Relaxed crystal structures

La4NiSb5 (P63/mmc), relaxed in r2SCAN+rVV10:
{"group": "P6_3/mmc", "cell": {"a": 4.519, "c": 34.627}, "sites": [["La", "4e", 0, 0, 0.1919], ["La", "4f", "1/3", "2/3", 0.0806], ["Ni", "2a", 0, 0, 0], ["Sb", "2c", "1/3", "2/3", 0.25], ["Sb", "4f", "1/3", "2/3", 0.524], ["Sb", "4f", "1/3", "2/3", 0.6367]]}

La4NiSb5 (P4mm), relaxed in r2SCAN+rVV10:
{"group": "P4mm", "cell": {"a": 4.561, "c": 29.164}, "sites": [["Sb", "2c", 0.5, 0, 0], ["La", "1a", 0, 0, 0.0881], ["Sb", "1b", 0.5, 0.5, 0.1203], ["Ni", "2c", 0.5, 0, 0.1658], ["Sb", "1a", 0, 0, 0.2105], ["La", "1b", 0.5, 0.5, 0.2346], ["La", "1a", 0, 0, 0.3455], ["Sb", "1b", 0.5, 0.5, 0.3447], ["Sb", "1a", 0, 0, 0.455], ["La", "1b", 0.5, 0.5, 0.4579], ["La", "1a", 0, 0, 0.5691], ["Sb", "1b", 0.5, 0.5, 0.5684], ["Sb", "1a", 0, 0, 0.6797], ["La", "1b", 0.5, 0.5, 0.682], ["La", "1a", 0, 0, 0.7922], ["Sb", "1b", 0.5, 0.5, 0.7933], ["Sb", "1a", 0, 0, 0.8994], ["La", "1b", 0.5, 0.5, 0.91]]}

La4NiSb5 (P-4m2), relaxed in r2SCAN+rVV10:
{"group": "P-4m2", "cell": {"a": 4.542, "c": 29.517}, "sites": [["Sb", "1a", 0, 0, 0], ["Sb", "1b", 0.5, 0.5, 0], ["La", "2g", 0, 0.5, 0.0889], ["Sb", "2g", 0.5, 0, 0.1176], ["Ni", "2e", 0, 0, 0.1621], ["Sb", "2g", 0, 0.5, 0.2083], ["La", "2g", 0.5, 0, 0.2267], ["La", "2g", 0, 0.5, 0.3334], ["Sb", "2g", 0.5, 0, 0.3353], ["Sb", "2g", 0, 0.5, 0.4433], ["La", "2g", 0.5, 0, 0.4457]]}

La4NiSb5 (P4/nmm), relaxed in r2SCAN+rVV10:
{"group": "P4/nmm", "origin": 2, "cell": {"a": 4.61, "c": 29.281}, "sites": [["Sb", "2a", 0.75, 0.25, 0], ["Ni", "2c", 0.25, 0.25, 0.9649], ["La", "2c", 0.25, 0.25, 0.098], ["Sb", "2c", 0.25, 0.25, 0.8817], ["Sb", "2c", 0.25, 0.25, 0.2186], ["La", "2c", 0.25, 0.25, 0.7763], ["La", "2c", 0.25, 0.25, 0.3315], ["Sb", "2c", 0.25, 0.25, 0.666], ["Sb", "2c", 0.25, 0.25, 0.4436], ["La", "2c", 0.25, 0.25, 0.5552]]}

La4NiSb5 (P4/nmm), relaxed in r2SCAN+rVV10:
{"group": "P4/nmm", "origin": 2, "cell": {"a": 4.565, "c": 117.499}, "sites": [["Ni", "2a", 0.75, 0.25, 0], ["Sb", "2c", 0.25, 0.25, 0.9898], ["La", "2c", 0.25, 0.25, 0.0199], ["Sb", "4f", 0.75, 0.25, 0.0414], ["La", "2c", 0.25, 0.25, 0.9371], ["Sb", "2c", 0.25, 0.25, 0.0726], ["Ni", "4f", 0.75, 0.25, 0.0829], ["Sb", "2c", 0.25, 0.25, 0.9069], ["La", "2c", 0.25, 0.25, 0.1027], ["Sb", "4f", 0.75, 0.25, 0.1237], ["Ni", "2c", 0.25, 0.25, 0.1328], ["La", "2c", 0.25, 0.25, 0.8511], ["Sb", "2c", 0.25, 0.25, 0.1538], ["Sb", "2c", 0.25, 0.25, 0.821], ["La", "2c", 0.25, 0.25, 0.18], ["La", "2c", 0.25, 0.25, 0.7929], ["Sb", "2c", 0.25, 0.25, 0.2077], ["La", "2c", 0.25, 0.25, 0.2353], ["Sb", "2c", 0.25, 0.25, 0.7648], ["Sb", "2c", 0.25, 0.25, 0.2632], ["La", "2c", 0.25, 0.25, 0.7369], ["La", "2c", 0.25, 0.25, 0.291], ["Sb", "2c", 0.25, 0.25, 0.709], ["Sb", "2c", 0.25, 0.25, 0.3189], ["La", "2c", 0.25, 0.25, 0.6811], ["La", "2c", 0.25, 0.25, 0.3467], ["Sb", "2c", 0.25, 0.25, 0.6533], ["Sb", "2c", 0.25, 0.25, 0.3746], ["La", "2c", 0.25, 0.25, 0.6254], ["La", "2c", 0.25, 0.25, 0.4025], ["Sb", "2c", 0.25, 0.25, 0.5975], ["Sb", "2c", 0.25, 0.25, 0.4303], ["La", "2c", 0.25, 0.25, 0.5697], ["La", "2c", 0.25, 0.25, 0.4582], ["Sb", "2c", 0.25, 0.25, 0.5418], ["Sb", "2c", 0.25, 0.25, 0.4861], ["La", "2c", 0.25, 0.25, 0.5139]]}

La4NiSb5 (Cmcm), relaxed in r2SCAN+rVV10:
{"group": "Cmcm", "cell": {"a": 4.604, "b": 237.796, "c": 4.601}, "sites": [["Ni", "4c", 0, 0.0027, 0.25], ["Sb", "4c", 0, 0.9922, 0.25], ["Sb", "4c", 0, 0.5076, 0.25], ["Ni", "4c", 0, 0.4874, 0.25], ["Ni", "4c", 0, 0.5182, 0.25], ["Sb", "4c", 0, 0.4768, 0.25], ["Sb", "4c", 0, 0.0228, 0.25], ["Ni", "4c", 0, 0.9722, 0.25], ["La", "4c", 0, 0.5357, 0.25], ["Sb", "4c", 0, 0.962, 0.25], ["Sb", "4c", 0, 0.5504, 0.25], ["La", "4c", 0, 0.949, 0.25], ["La", "4c", 0, 0.5643, 0.25], ["Sb", "4c", 0, 0.9354, 0.25], ["Sb", "4c", 0, 0.5781, 0.25], ["La", "4c", 0, 0.9218, 0.25], ["La", "4c", 0, 0.5919, 0.25], ["Sb", "4c", 0, 0.908, 0.25], ["Sb", "4c", 0, 0.6057, 0.25], ["La", "4c", 0, 0.8943, 0.25], ["La", "4c", 0, 0.6194, 0.25], ["Sb", "4c", 0, 0.8806, 0.25], ["Sb", "4c", 0, 0.6332, 0.25], ["La", "4c", 0, 0.8668, 0.25], ["La", "4c", 0, 0.6469, 0.25], ["Sb", "4c", 0, 0.8531, 0.25], ["Sb", "4c", 0, 0.6607, 0.25], ["La", "4c", 0, 0.8393, 0.25], ["La", "4c", 0, 0.6744, 0.25], ["Sb", "4c", 0, 0.8256, 0.25], ["Sb", "4c", 0, 0.6881, 0.25], ["La", "4c", 0, 0.8119, 0.25], ["La", "4c", 0, 0.7019, 0.25], ["Sb", "4c", 0, 0.7981, 0.25], ["Sb", "4c", 0, 0.7156, 0.25], ["La", "4c", 0, 0.7844, 0.25], ["La", "4c", 0, 0.7294, 0.25], ["Sb", "4c", 0, 0.7706, 0.25], ["Sb", "4c", 0, 0.7431, 0.25], ["La", "4c", 0, 0.7569, 0.25]]}

La4NiSb5 (P1), relaxed in r2SCAN+rVV10:
{"group": "P1", "cell": {"a": 6.501, "b": 7.517, "c": 7.553, "alpha": 88.42, "beta": 71.71, "gamma": 71.42}, "sites": [["La", "1a", 0.6, 0.2, 0.6], ["La", "1a", 0.2097, 0.3877, 0.1766], ["La", "1a", 0.8452, 0.5979, 0.7962], ["La", "1a", 0.4267, 0.7781, 0.3831], ["Sb", "1a", 0.3923, -0.0503, -0.0234], ["Sb", "1a", 0.109, 0.1931, 0.5621], ["Sb", "1a", 0.724, 0.3477, 0.1728], ["Sb", "1a", 0.3234, 0.6373, 0.8069], ["Sb", "1a", 0.9117, 0.7905, 0.3996], ["Ni", "1a", 0.0279, 0.0764, 0.2617]]}

La4NiSb5 (P-4m2), relaxed in r2SCAN+rVV10:
{"group": "P-4m2", "cell": {"a": 4.571, "c": 117.43}, "sites": [["Ni", "1a", 0, 0, 0], ["Ni", "1b", 0.5, 0.5, 0], ["Sb", "2g", 0.5, 0, 0.0102], ["La", "2g", 0, 0.5, 0.0199], ["Sb", "2e", 0, 0, 0.0415], ["Sb", "2f", 0.5, 0.5, 0.0414], ["La", "2g", 0.5, 0, 0.0632], ["Sb", "2g", 0, 0.5, 0.0725], ["Ni", "2e", 0, 0, 0.0826], ["Sb", "2g", 0.5, 0, 0.0922], ["La", "2g", 0, 0.5, 0.1019], ["Ni", "2g", 0.5, 0, 0.1135], ["Sb", "2e", 0, 0, 0.1236], ["Sb", "2f", 0.5, 0.5, 0.1238], ["Ni", "2g", 0, 0.5, 0.1328], ["La", "2g", 0.5, 0, 0.1491], ["Sb", "2g", 0, 0.5, 0.1537], ["Sb", "2g", 0.5, 0, 0.1788], ["La", "2g", 0, 0.5, 0.18], ["La", "2g", 0.5, 0, 0.207], ["Sb", "2g", 0, 0.5, 0.2076], ["La", "2g", 0, 0.5, 0.2353], ["Sb", "2g", 0.5, 0, 0.2351], ["La", "2g", 0.5, 0, 0.263], ["Sb", "2g", 0, 0.5, 0.2631], ["La", "2g", 0, 0.5, 0.2909], ["Sb", "2g", 0.5, 0, 0.2909], ["La", "2g", 0.5, 0, 0.3188], ["Sb", "2g", 0, 0.5, 0.3188], ["La", "2g", 0, 0.5, 0.3467], ["Sb", "2g", 0.5, 0, 0.3467], ["La", "2g", 0.5, 0, 0.3746], ["Sb", "2g", 0, 0.5, 0.3746], ["La", "2g", 0, 0.5, 0.4024], ["Sb", "2g", 0.5, 0, 0.4024], ["La", "2g", 0.5, 0, 0.4303], ["Sb", "2g", 0, 0.5, 0.4303], ["La", "2g", 0, 0.5, 0.4582], ["Sb", "2g", 0.5, 0, 0.4582], ["La", "2g", 0.5, 0, 0.4861], ["Sb", "2g", 0, 0.5, 0.4861]]}

La4NiSb5 (Pmm2), relaxed in r2SCAN+rVV10:
{"group": "Pmm2", "cell": {"a": 4.58, "b": 4.57, "c": 117.268}, "sites": [["Ni", "1a", 0, 0, 0], ["Sb", "1c", 0.5, 0, 0.0098], ["La", "1b", 0, 0.5, 0.0188], ["Ni", "1c", 0.5, 0, 0.0313], ["Sb", "1a", 0, 0, 0.0411], ["Sb", "1d", 0.5, 0.5, 0.0413], ["La", "1c", 0.5, 0, 0.0629], ["Sb", "1b", 0, 0.5, 0.0718], ["Ni", "1a", 0, 0, 0.0819], ["Sb", "1c", 0.5, 0, 0.0917], ["La", "1b", 0, 0.5, 0.1014], ["Ni", "1c", 0.5, 0, 0.113], ["Sb", "1a", 0, 0, 0.123], ["Sb", "1d", 0.5, 0.5, 0.1233], ["Ni", "1b", 0, 0.5, 0.1323], ["La", "1c", 0.5, 0, 0.1486], ["Sb", "1b", 0, 0.5, 0.1532], ["Sb", "1c", 0.5, 0, 0.1784], ["La", "1b", 0, 0.5, 0.1796], ["La", "1c", 0.5, 0, 0.2066], ["Sb", "1b", 0, 0.5, 0.2072], ["La", "1b", 0, 0.5, 0.2349], ["Sb", "1c", 0.5, 0, 0.2347], ["La", "1c", 0.5, 0, 0.2627], ["Sb", "1b", 0, 0.5, 0.2628], ["La", "1b", 0, 0.5, 0.2906], ["Sb", "1c", 0.5, 0, 0.2906], ["La", "1c", 0.5, 0, 0.3185], ["Sb", "1b", 0, 0.5, 0.3185], ["La", "1b", 0, 0.5, 0.3464], ["Sb", "1c", 0.5, 0, 0.3464], ["La", "1c", 0.5, 0, 0.3743], ["Sb", "1b", 0, 0.5, 0.3743], ["La", "1b", 0, 0.5, 0.4022], ["Sb", "1c", 0.5, 0, 0.4022], ["La", "1c", 0.5, 0, 0.4302], ["Sb", "1b", 0, 0.5, 0.4302], ["La", "1b", 0, 0.5, 0.4581], ["Sb", "1c", 0.5, 0, 0.4581], ["La", "1c", 0.5, 0, 0.486], ["Sb", "1b", 0, 0.5, 0.486], ["La", "1b", 0, 0.5, 0.5139], ["Sb", "1c", 0.5, 0, 0.5139], ["La", "1c", 0.5, 0, 0.5418], ["Sb", "1b", 0, 0.5, 0.5418], ["La", "1b", 0, 0.5, 0.5697], ["Sb", "1c", 0.5, 0, 0.5697], ["La", "1c", 0.5, 0, 0.5976], ["Sb", "1b", 0, 0.5, 0.5976], ["La", "1b", 0, 0.5, 0.6255], ["Sb", "1c", 0.5, 0, 0.6255], ["La", "1c", 0.5, 0, 0.6534], ["Sb", "1b", 0, 0.5, 0.6534], ["La", "1b", 0, 0.5, 0.6813], ["Sb", "1c", 0.5, 0, 0.6813], ["La", "1c", 0.5, 0, 0.7092], ["Sb", "1b", 0, 0.5, 0.7092], ["La", "1b", 0, 0.5, 0.7372], ["Sb", "1c", 0.5, 0, 0.7371], ["La", "1c", 0.5, 0, 0.765], ["Sb", "1b", 0, 0.5, 0.7651], ["La", "1b", 0, 0.5, 0.7932], ["Sb", "1c", 0.5, 0, 0.7926], ["La", "1c", 0.5, 0, 0.8203], ["Sb", "1b", 0, 0.5, 0.8215], ["Sb", "1c", 0.5, 0, 0.8466], ["La", "1b", 0, 0.5, 0.8512], ["Ni", "1c", 0.5, 0, 0.8676], ["Sb", "1a", 0, 0, 0.8768], ["Sb", "1d", 0.5, 0.5, 0.8766], ["Ni", "1b", 0, 0.5, 0.8869], ["La", "1c", 0.5, 0, 0.8985], ["Sb", "1b", 0, 0.5, 0.9082], ["Ni", "1a", 0, 0, 0.9179], ["Sb", "1c", 0.5, 0, 0.928], ["La", "1b", 0, 0.5, 0.9373], ["Sb", "1a", 0, 0, 0.959], ["Sb", "1d", 0.5, 0.5, 0.9589], ["La", "1c", 0.5, 0, 0.9807], ["Sb", "1b", 0, 0.5, 0.9897]]}

La4NiSb5 (P21/c), relaxed in r2SCAN+rVV10:
{"group": "P2_1/c", "cell": {"a": 58.474, "b": 6.475, "c": 6.472, "beta": 90.02}, "sites": [["La", "4e", 0.028, 0, 0.2501], ["La", "4e", 0.084, 0, 0.7503], ["La", "4e", 0.14, 0, 0.2506], ["La", "4e", 0.1958, 0.5, 0.2508], ["La", "4e", 0.2522, 0, 0.2509], ["La", "4e", 0.3073, 0.5, 0.251], ["La", "4e", 0.3661, -0.0016, 0.2512], ["La", "4e", 0.4591, 0.5004, 0.2607], ["Ni", "4e", 0.4039, 0.0011, 0.7627], ["Ni", "4e", 0.4991, 0.7118, 0.5009], ["Sb", "4e", 0.028, 0, 0.7501], ["Sb", "4e", 0.0839, 0, 0.2503], ["Sb", "4e", 0.1398, 0.5, 0.2506], ["Sb", "4e", 0.1959, 0, 0.2508], ["Sb", "4e", 0.2514, 0.5, 0.251], ["Sb", "4e", 0.3082, -0.0001, 0.251], ["Sb", "4e", 0.3606, 0.4981, 0.2521], ["Sb", "4e", 0.4188, 0.1628, 0.0987], ["Sb", "4e", 0.4184, 0.6647, 0.9264], ["Sb", "4e", 0.4802, 0.0041, 0.2802]]}

La4NiSb5 (P4/nmm), no spin, relaxed in r2SCAN+rVV10:
{"group": "P4/nmm", "origin": 2, "cell": {"a": 4.578, "c": 58.668}, "sites": [["Ni", "2a", 0.75, 0.25, 0], ["Sb", "2c", 0.25, 0.25, 0.9794], ["La", "2c", 0.25, 0.25, 0.0397], ["Sb", "4f", 0.75, 0.25, 0.0817], ["Ni", "2c", 0.25, 0.25, 0.0997], ["La", "2c", 0.25, 0.25, 0.8678], ["Sb", "2c", 0.25, 0.25, 0.1417], ["Sb", "2c", 0.25, 0.25, 0.8078], ["La", "2c", 0.25, 0.25, 0.1943], ["La", "2c", 0.25, 0.25, 0.7516], ["Sb", "2c", 0.25, 0.25, 0.2497], ["La", "2c", 0.25, 0.25, 0.3049], ["Sb", "2c", 0.25, 0.25, 0.6953], ["Sb", "2c", 0.25, 0.25, 0.3607], ["La", "2c", 0.25, 0.25, 0.6396], ["La", "2c", 0.25, 0.25, 0.4163], ["Sb", "2c", 0.25, 0.25, 0.5837], ["Sb", "2c", 0.25, 0.25, 0.4721], ["La", "2c", 0.25, 0.25, 0.5279]]}
